Relaxed crystal structures

HfNbCN (P4/mmm), relaxed in PBE:
{"group": "P4/mmm", "cell": {"a": 3.185, "c": 4.557}, "sites": [["Hf", "1a", 0, 0, 0], ["N", "1c", 0.5, 0.5, 0], ["Nb", "1d", 0.5, 0.5, 0.5], ["C", "1b", 0, 0, 0.5]]}

ScTcC2 (R-3m), relaxed in PBE:
{"group": "R-3m", "cell": {"a": 3.094, "c": 15.702}, "sites": [["Sc", "3a", 0, 0, 0], ["Tc", "3b", 0, 0, 0.5], ["C", "6c", 0, 0, 0.2436]]}

MoTcCH (P3m1), relaxed in r2SCAN:
{"group": "P3m1", "cell": {"a": 2.913, "c": 5.105}, "sites": [["C", "1a", 0, 0, 0], ["Mo", "1b", "1/3", "2/3", 0.2621], ["H", "1a", 0, 0, 0.505], ["Tc", "1c", "2/3", "1/3", 0.7578]]}

MoTcCH (R3m), relaxed in r2SCAN:
{"group": "R3m", "cell": {"a": 2.939, "c": 14.661}, "sites": [["C", "3a", 0, 0, 0], ["H", "3a", 0, 0, 0.4994], ["Mo", "3a", 0, 0, 0.2413], ["Tc", "3a", 0, 0, 0.7533]]}

TaNbC2 (R3m), relaxed in r2SCAN:
{"group": "R3m", "cell": {"a": 3.118, "c": 16.231}, "sites": [["Nb", "3a", 0, 0, 0], ["Ta", "3a", 0, 0, 0.1777], ["C", "3a", 0, 0, 0.7584], ["C", "3a", 0, 0, 0.5858]]}
